Relaxed crystal structures

Fe4Si (R-3m), relaxed in r2SCAN:
{"group": "R-3m", "cell": {"a": 4.013, "c": 12.225}, "sites": [["Si", "3a", 0, 0, 0], ["Fe", "6c", 0, 0, 0.2041], ["Fe", "6c", 0, 0, 0.4005]]}
